Relaxed structures: Fm-3m ScSb(100) on I41md TaP(001)

5 cells of ScSb(100) on 8 of TaP(001), with [031] along [1-10]; the film is strained by +1.1% and +1.1% in the plane and −0.2% along its normal. The learned potential PET-MAD placed the film on the substrate, for up to three pairs of terminations. DFT then relaxed up to 6 Å on each side of the interface, with the rest of the substrate held and the rest of the film rigid, and the same atoms of each slab alone.

The interface (40 P, 20 Sb, 20 Sc and 40 Ta atoms), relaxed in r2SCAN+rVV10:
120
Lattice="6.6354 6.6354 0 -6.6354 6.6354 0 0 0 38.4" pbc="T T F"
P -1.655 4.965 7.415
P 1.663 4.965 7.415
P -4.973 8.282 7.415
P -1.655 8.282 7.415
P 1.663 8.282 7.415
P 4.98 8.282 7.415
P -1.655 11.6 7.415
P 1.663 11.6 7.415
Ta 0.007 3.304 8.33
Ta -3.311 6.622 8.33
Ta 0.007 6.622 8.33
Ta 3.324 6.622 8.33
Ta -3.311 9.94 8.33
Ta 0.007 9.94 8.33
Ta 3.324 9.94 8.33
Ta 0.007 13.258 8.33
P 0.003 1.648 10.269
P -3.315 4.966 10.269
P 0.003 4.966 10.269
P 3.32 4.966 10.269
P -3.315 8.284 10.269
P 0.003 8.284 10.269
P 3.32 8.284 10.269
P 0.003 11.601 10.269
Ta -1.658 3.307 11.235
Ta 1.66 3.307 11.235
Ta -4.976 6.625 11.235
Ta -1.658 6.625 11.235
Ta 1.66 6.625 11.235
Ta 4.978 6.625 11.235
Ta -1.658 9.943 11.235
Ta 1.66 9.943 11.235
P 0 0 13.11
P -3.318 3.318 13.11
P 0 3.318 13.11
P 3.318 3.318 13.11
P -3.318 6.635 13.11
P 0 6.635 13.11
P 3.318 6.635 13.11
P 0 9.953 13.11
Ta -1.659 1.659 14.054
Ta 1.659 1.659 14.054
Ta -4.977 4.976 14.054
Ta -1.659 4.976 14.054
Ta 1.659 4.976 14.054
Ta 4.976 4.976 14.054
Ta -1.659 8.294 14.054
Ta 1.659 8.294 14.054
P -1.672 3.303 15.941
P 1.659 3.319 15.935
P -1.672 6.632 15.94
P 1.655 6.635 15.935
P 4.986 6.651 15.941
P -1.649 9.958 15.94
P -4.972 6.638 15.95
P 1.651 9.951 15.95
Ta 0.01 1.666 16.901
Ta -3.316 4.97 16.884
Ta -0.024 4.972 16.866
Ta 3.338 4.982 16.866
Ta -3.308 8.305 16.888
Ta -0.013 8.285 16.889
Ta 3.304 8.288 16.901
Ta -0.005 11.619 16.883
P 1.657 4.979 18.699
P -1.661 1.661 18.818
P -1.669 4.872 18.795
P -4.979 4.979 18.805
P 4.982 5.085 18.795
P -4.89 8.335 18.806
P -1.661 8.296 18.817
P 1.568 8.258 18.806
Ta -3.314 6.605 19.598
Ta -6.574 6.679 19.602
Ta 3.252 9.914 19.602
Ta -0.008 9.988 19.597
Ta 0.066 3.277 19.718
Ta 3.377 3.427 19.691
Ta -0.065 6.532 19.692
Ta 3.247 6.681 19.718
Sc -4.98 4.979 21.737
Sb 1.655 4.981 21.679
Sb 0.032 1.236 22.084
Sb -2.065 6.554 22.067
Sb 3.276 8.725 22.084
Sb -1.26 10.044 22.066
Sc 0.6 7.901 22.216
Sc -3.927 8.695 22.216
Sc -1.178 3.918 22.305
Sc 4.485 6.045 22.308
Sb -4.982 4.982 24.887
Sc 0.335 0.991 25.012
Sc 1.653 4.982 25.022
Sc -2.344 6.323 25.002
Sc 2.972 8.974 25.012
Sc -0.984 10.276 25.002
Sb -0.999 3.674 25.115
Sb 4.306 6.291 25.116
Sb 0.345 7.627 25.076
Sb -3.674 8.973 25.075
Sb 0.326 1.001 27.914
Sb 1.653 4.982 27.914
Sb -2.328 6.309 27.914
Sb 2.98 8.963 27.914
Sb -1.001 10.29 27.914
Sc -0.998 3.654 28
Sc -4.979 4.981 28
Sc 4.31 6.308 28
Sc 0.329 7.635 28
Sc -3.652 8.963 28
Sc 0.325 1.006 30.734
Sc 1.652 4.987 30.734
Sc -2.329 6.314 30.734
Sc 2.979 8.968 30.734
Sc -1.002 10.295 30.734
Sb -1 3.657 31.016
Sb -4.981 4.984 31.016
Sb 4.308 6.311 31.016
Sb 0.327 7.638 31.016
Sb -3.654 8.966 31.016

The strained slab of Fm-3m ScSb(100) alone (20 Sb and 20 Sc atoms), relaxed in r2SCAN+rVV10:
40
Lattice="6.6354 6.6354 0 -6.6354 6.6354 0 0 0 22.4" pbc="T T F"
Sb 0.328 1.008 6.699
Sb 1.655 4.99 6.699
Sb -2.326 6.317 6.699
Sb 2.982 8.971 6.699
Sb -1 10.298 6.699
Sc -0.999 3.663 6.958
Sc -4.981 4.99 6.958
Sc 4.309 6.317 6.958
Sc 0.328 7.644 6.958
Sc -3.653 8.971 6.958
Sc 0.329 1.005 9.683
Sc 1.655 4.986 9.683
Sc -2.326 6.313 9.683
Sc 2.983 8.967 9.683
Sc -0.999 10.294 9.684
Sb -0.999 3.659 9.796
Sb -4.98 4.986 9.796
Sb 4.309 6.313 9.796
Sb 0.328 7.64 9.796
Sb -3.653 8.967 9.796
Sb 0.328 1 12.627
Sb 1.656 4.981 12.627
Sb -2.326 6.308 12.627
Sb 2.983 8.963 12.627
Sb -0.999 10.29 12.627
Sc -0.995 3.654 12.713
Sc -4.976 4.981 12.713
Sc 4.313 6.308 12.713
Sc 0.332 7.635 12.713
Sc -3.65 8.962 12.713
Sc 0.328 1.005 15.447
Sc 1.655 4.987 15.447
Sc -2.326 6.314 15.447
Sc 2.982 8.968 15.447
Sc -0.999 10.295 15.447
Sb -0.997 3.657 15.729
Sb -4.979 4.984 15.729
Sb 4.311 6.311 15.729
Sb 0.33 7.638 15.729
Sb -3.651 8.965 15.729
